Relaxed structures from a DFT study of Mg on Si's site next to interstitial H in Si3N4 (P63/m)

They can include metastable forms, forms that only their symmetry keeps from distorting, and reference structures, such as a clean host or a free molecule. Many lattices were held, and may come from another functional. Learned potentials proposed many of the starting structures, and made any amorphous part.

A supercell with the defect (1 H, 1 Mg, 96 N and 71 Si atoms, net moment 1 μB), relaxed in HSE06:
169
Lattice="0 -13.173 0 11.4082 -6.5865 0 -3.8027 6.5865 11.6245" pbc="T T T"
N 8.622 -15.347 0.726
Si 5.395 -14.688 0.728
Si 10.025 -14.328 0.731
N 5.218 -12.963 0.721
N 1.374 -11.192 0.713
N 8.979 -11.2 0.72
Si -0.21 -10.494 0.722
Si 7.394 -10.496 0.719
N 0 -8.776 0.734
N 4.823 -8.773 0.745
N 7.604 -8.781 0.703
Si 1.593 -8.103 0.738
Si 9.196 -8.106 0.713
Si 6.218 -7.742 0.748
N 1.416 -6.375 0.733
N 9.02 -6.382 0.725
N 5.177 -4.611 0.746
Si 3.595 -3.907 0.738
N 1.016 -2.182 0.709
N 3.802 -2.19 0.742
Si 2.413 -1.153 0.701
N 2.376 -13.377 2.126
N 10.384 -17.575 2.173
Si 7.818 -15.853 2.175
N 6.229 -15.144 2.182
N 9.991 -13.372 2.176
Si 5.181 -12.016 2.174
Si 2.203 -11.648 2.172
Si 9.816 -11.649 2.173
N 3.801 -10.981 2.18
N 6.588 -11 2.17
Si 4.009 -9.266 2.192
N 10.029 -8.564 2.163
N 2.433 -8.544 2.185
N 6.202 -6.794 2.197
Si 1.385 -5.426 2.184
Si 8.99 -5.431 2.175
Si 6.014 -5.07 2.188
N -0.001 -4.391 2.173
N 2.789 -4.399 2.198
N 7.605 -4.394 2.184
Si 0.211 -2.675 2.161
N 8.645 -15.363 3.619
Si 5.408 -14.678 3.636
Si 10.026 -14.317 3.626
N 5.226 -12.961 3.626
N 8.981 -11.207 3.629
N 1.382 -11.104 3.594
Si -0.213 -10.472 3.62
Si 7.39 -10.514 3.628
N -0.006 -8.758 3.636
N 4.821 -8.755 3.637
N 7.602 -8.801 3.61
Si 1.592 -8.107 3.636
Si 9.183 -8.112 3.608
Si 6.231 -7.758 3.631
N 1.409 -6.378 3.633
N 9.026 -6.387 3.624
Si 3.603 -3.909 3.65
N 1.016 -2.188 3.615
Si 2.4 -1.108 3.61
N 5.187 -4.622 3.652
N 3.805 -2.184 3.716
N 2.381 -0.082 4.898
Si 2.208 -11.612 5.047
Si 0.163 -2.696 5.031
Si 5.154 -12.012 5.078
N 6.584 -11.016 5.083
N 3.811 -10.939 5.093
Si 4.018 -9.238 5.095
N 2.433 -8.535 5.089
N -1.419 -6.792 5.084
N 6.245 -6.821 5.079
Si 1.379 -5.443 5.086
Si 9.016 -5.446 5.083
Si -1.599 -5.072 5.082
Si 6.053 -5.11 5.077
N 0.001 -4.401 5.086
N 2.792 -4.428 5.098
N 7.629 -4.409 5.085
Si 7.86 -2.699 5.072
N -1.409 -1.985 5.063
N 6.299 -1.947 5.064
N -1.004 2.176 5.082
N 8.649 -15.371 6.533
N 5.178 -12.985 6.536
N 1.393 -11.175 6.54
N 8.98 -11.202 6.534
Si -0.191 -10.498 6.54
Si 7.386 -10.515 6.535
N 0.004 -8.778 6.54
N 7.599 -8.803 6.539
N 4.819 -8.727 6.544
Si 1.595 -8.109 6.542
Si 9.18 -8.131 6.539
Si -1.372 -7.744 6.533
Si 6.237 -7.747 6.545
N 1.403 -6.382 6.54
N 9.052 -6.398 6.54
N 5.215 -4.77 6.542
Si 3.661 -4.064 6.54
N 4.028 -2.376 6.535
N 0.829 -2.089 6.539
Si 5.531 -1.508 6.534
H 0.492 -1.117 6.539
Mg 2.613 -1.043 6.538
Si 5.154 -12.011 7.995
N 6.584 -11.015 7.987
N 3.811 -10.938 7.99
Si 4.019 -9.237 7.995
N 2.433 -8.536 7.996
N -1.419 -6.792 7.98
N 6.245 -6.821 8.013
Si 1.379 -5.444 7.994
Si -1.599 -5.072 7.985
Si 6.053 -5.11 8.007
N 0.002 -4.401 7.987
N 2.792 -4.428 7.982
N 7.629 -4.409 7.99
Si 0.163 -2.696 8.046
Si 7.859 -2.7 7.993
N -1.408 -1.983 8.014
N 6.297 -1.948 8.005
Si -2.392 1.141 7.996
Si 2.208 1.562 8.034
N -1.003 2.176 7.999
N 2.381 -0.081 8.179
Si 7.391 -10.513 9.441
N -0.006 -8.76 9.446
Si -1.383 -7.731 9.436
N 1.41 -6.379 9.447
N -2.427 -4.619 9.436
N 5.186 -4.622 9.433
Si 3.601 -3.909 9.431
N 3.804 -2.184 9.359
Si 5.406 -1.506 9.432
N 5.225 0.212 9.446
N -2.764 4.395 9.446
N 4.819 -8.751 9.453
N 7.603 -8.799 9.466
Si 1.592 -8.107 9.45
Si 6.232 -7.757 9.463
N 1.018 -2.19 9.462
Si -2.225 -1.524 9.468
Si 2.4 -1.108 9.466
N -2.382 0.201 9.456
N 1.383 2.069 9.488
Si -0.212 2.7 9.461
Si 5.182 -12.016 10.899
N 3.803 -10.978 10.905
N 6.586 -10.998 10.897
Si 4.01 -9.262 10.899
N 2.431 -8.546 10.904
N -1.417 -6.787 10.88
N 6.201 -6.792 10.904
Si 1.384 -5.427 10.895
Si -1.594 -5.063 10.894
Si 6.014 -5.07 10.897
N 0 -4.392 10.899
N 2.79 -4.403 10.883
N 7.604 -4.395 10.892
Si 0.212 -2.677 10.917
Si 7.816 -2.682 10.888
N -1.375 -1.971 10.912
N 6.227 -1.975 10.884
N 2.377 -0.204 10.95
Si -2.418 1.158 10.904
Si 2.205 1.525 10.909
N -1.023 2.186 10.911
